Relaxed structures from a DFT study of these cases:
- bis(cyclopentadienyl)dimethylhafnium adsorbed on amorphous TiO2 with 4.1 OH per nm²
- the reaction O-H* + HfCp2Me2 → O-Hf(C5H5)2Me* + CH4 (HfCp2Me2 = bis(cyclopentadienyl)dimethylhafnium) on amorphous TiO2 with 4.1 OH per nm²
- the reaction HfCp2Me2 → Hf(C5H5)2Me* + Me* (HfCp2Me2 = bis(cyclopentadienyl)dimethylhafnium) on amorphous TiO2 with 4.1 OH per nm²
- the reaction O-H* + HfCp2Me2 → O-Hf(C5H5)Me2* + CpH (HfCp2Me2 = bis(cyclopentadienyl)dimethylhafnium) on amorphous TiO2 with 4.1 OH per nm²

They can include metastable forms and reference structures, such as a clean host or a free molecule. Learned potentials proposed many of the starting structures, and made any amorphous part.

A slab (C12H22HfO75Ti36), relaxed in r2SCAN+rVV10 with the first 47 atoms held:
146
Lattice="13 0 0 -6.5 11.2583 0 0 0 32.5" pbc="T T F"
O 7.145 3.862 6
O -3.152 5.491 6.403
O 4.19 3.112 6.476
O 3.922 0.177 6.751
Ti 8.773 4.061 6.781
O -2.293 8.465 6.923
O 9.6 2.466 7.042
Ti 5.65 3.967 7.07
Ti -2.344 6.75 7.476
Ti 3.905 1.723 7.724
O 5.365 5.664 7.66
Ti -2.189 10.043 7.885
O -0.652 6.258 7.987
Ti 9.406 1.253 8.396
O 8.118 4.448 8.43
O 4.618 8.38 8.356
O 4.009 11.092 8.418
O 5.609 2.754 8.466
O 7.615 0.843 8.588
O 2.293 1.978 8.579
O -0.467 9.516 8.633
O -3.709 9.711 8.83
Ti 5.281 6.845 9.042
O 4.681 0.531 9.054
O -3.212 6.684 9.059
O 7.301 7.459 9.077
O 1.489 4.777 9.332
O 6.505 10.214 9.358
Ti 4.756 9.804 9.48
Ti 6.247 1.338 9.596
Ti 8.244 5.801 9.605
Ti 0.101 5.889 9.558
Ti -5.105 9.102 9.731
O 9.809 2.031 9.945
O 3.756 6.204 9.909
Ti 1.299 1.832 10.098
Ti 0.307 9.35 10.187
O 2.165 9.78 10.227
O -0.526 1.768 10.281
O 6.402 5.481 10.282
O 0.693 7.411 10.531
Ti 2.87 4.807 10.566
O -1.097 5.112 10.661
O 4.293 3.589 10.766
O 5.373 8.192 10.752
O -0.17 11.157 10.923
O 1.778 0.325 10.963
O 6.783 2.567 11.069
Ti 10.99 1.43 11.201
O 8.904 5.043 11.155
O 1.807 3.078 11.345
O -1.393 8.992 11.266
O 4.394 10.725 11.288
Ti 5.811 4.254 11.443
O -4.393 8.764 11.433
Ti -2.449 4.953 11.838
Ti 2.658 10.13 11.961
O 1.96 5.511 12.109
O 8.756 0.719 12.161
O 10.689 3.061 12.156
Ti 1.506 7.292 12.301
Ti -2.838 8.581 12.333
O 4.682 5.574 12.364
Ti 5.074 7.491 12.359
O 3.118 8.126 12.352
O 0.926 9.359 12.43
O -2.447 6.77 12.523
Ti -0.757 10.427 12.611
Ti 2.134 0.079 12.727
Ti 7.446 1.849 12.686
O -2.709 10.618 12.735
O 6.802 6.966 12.98
O 11.926 1.201 13.07
Ti 1.889 3.392 13.217
O 6.341 3.874 13.313
O 6.237 0.749 13.467
O 5.45 8.937 13.482
O 2.177 1.638 13.591
O -5.614 10.34 13.606
O -2.156 4.77 13.787
Ti -1.443 2.998 13.882
O 0.477 6.907 13.852
O -1.19 9.143 13.932
Ti 5.397 10.789 13.867
O 0.289 3.643 13.983
H 0.226 5.976 13.972
Ti 7.305 8.337 14.021
O 3.478 10.47 14
O 8.388 2.598 14.127
O -3.781 8.179 14.065
O 3.266 4.006 14.247
Ti 4.786 4.957 14.189
Ti -2.905 6.445 14.43
O 4.344 6.68 14.655
H 7.089 0.363 14.983
O 8.573 5.591 14.997
Ti 7.508 4.157 15.054
Ti -0.406 8.312 15.314
O 10.783 2.429 15.381
O 1.379 8.853 15.389
O 7.871 0.329 15.563
O -1.63 6.882 15.575
Ti 2.7 10.022 15.625
O 5.722 11.1 15.597
O 5.913 4.729 15.661
O 6.744 7.99 15.686
H -3.387 10.802 15.727
Ti 9.064 1.861 15.797
H 4.871 1.297 15.888
H 0.101 0.032 15.976
Ti 5.011 7.538 16.141
H 1.782 1.853 16.164
O 3.96 8.967 16.42
O 8.178 3.198 16.534
C -4.067 11.007 16.543
O 9.822 0.324 16.813
C 1.73 0.967 16.777
O -0.904 9.273 16.764
H 10.793 0.274 16.85
C 4.966 1.669 16.899
H 3.577 3.415 16.911
H -1.666 9.234 17.35
C 4.276 2.785 17.44
H 5.323 5.628 17.557
O 4.926 6.509 17.618
C -4.417 10.103 17.571
H -4.072 9.085 17.668
H 6.404 0.251 17.82
C 5.784 1.128 17.916
C 0.962 0.802 17.958
H 0.33 1.55 18.411
C -5.314 10.753 18.444
Hf 3.392 0.783 18.609
C 4.683 2.938 18.785
C 5.605 1.909 19.08
H -1.356 9.775 19.316
H -5.738 10.332 19.343
H 4.328 3.692 19.47
C -2.208 10.322 19.729
H 6.073 1.733 20.036
H -2.948 9.587 20.061
H 1.937 2.697 20.189
C 2.467 1.761 20.397
H -1.819 10.812 20.633
H 1.742 1.083 20.861
H 3.233 1.992 21.144
